Relaxed point defects in Ni4GeSi (P-6m2)

Each is one defect in a periodic cell, named by the atoms that it adds and removes. Nearby atoms may have rearranged, and its site needn't be the most stable one. Unless it was free, the lattice is the bulk crystal's, which may come from another functional.

One Ni vacancy (Ge12Ni47Si12), relaxed in r2SCAN:
71
Lattice="7.8477 0 -4.985 -3.9239 6.7963 -4.985 3.9239 6.7963 4.985" pbc="T T T"
Ni 3.934 6.821 -8.705
Ni 1.962 5.677 -7.478
Si 5.886 7.929 -7.349
Ni 5.819 3.475 -6.264
Ni -0.01 6.821 -6.25
Ni 3.894 6.841 -6.256
Ni 5.939 10.198 -6.256
Ni 5.989 1.228 -5.017
Ge 3.942 2.275 -4.965
Ni 7.817 4.394 -4.953
Ni 3.86 4.567 -4.985
Ge 5.887 5.643 -5.005
Ge 1.888 5.706 -4.985
Ge -1.962 6.028 -4.985
Ni 1.859 8.024 -4.953
Ge 3.905 9.071 -5.005
Ni 5.886 7.929 -4.943
Ni 1.908 3.402 -3.714
Ni 5.786 3.418 -3.706
Ni -0.027 6.793 -3.72
Ni 3.888 6.813 -3.722
Ni 7.852 6.757 -3.722
Ni 5.918 10.218 -3.722
Ni 2.029 10.271 -3.706
Ni 7.859 2.284 -2.579
Ni -1.984 5.664 -2.579
Ni 0.01 9.043 -2.579
Si 5.886 1.16 -2.493
Si -0.024 4.517 -2.493
Si 3.925 4.546 -2.491
Si 7.847 4.546 -2.494
Ni 1.95 5.657 -2.493
Ni 5.886 5.683 -2.493
Si 1.976 7.922 -2.494
Si 5.886 7.929 -2.493
Si 9.796 7.922 -2.491
Ni 3.94 9.052 -2.493
Ni 7.831 9.052 -2.493
Si 0.024 11.313 -2.493
Si 3.937 11.319 -2.491
Si 7.835 11.319 -2.494
Ni -0.01 2.246 -2.406
Ni 3.912 2.284 -2.406
Ni 1.984 12.461 -2.406
Ni 1.946 3.377 -1.265
Ni 5.986 3.418 -1.279
Ni -0.023 6.748 -1.271
Ni 3.92 6.757 -1.263
Ni 7.884 6.813 -1.263
Ni 1.929 10.098 -1.279
Ni 5.853 10.218 -1.263
Ge 0.316 2.083 0
Ge 3.608 2.083 0
Ni 3.955 4.394 -0.032
Ni 7.911 4.567 0
Ge 1.962 5.578 0
Ge 5.885 5.643 0.02
Ge 9.883 5.706 0
Ni 1.962 7.856 0
Ni 5.886 7.929 -0.042
Ge 0.017 9.073 -0.02
Ge 3.907 9.073 0.02
Ni 0.134 11.369 0.032
Ni 3.79 11.369 -0.032
Ni 1.978 3.377 1.265
Ni 3.947 6.748 1.271
Ni 7.878 6.841 1.271
Ni 1.995 10.098 1.279
Si 5.886 7.929 2.364
Ni 1.973 5.657 2.493
Ni 3.95 6.793 3.72
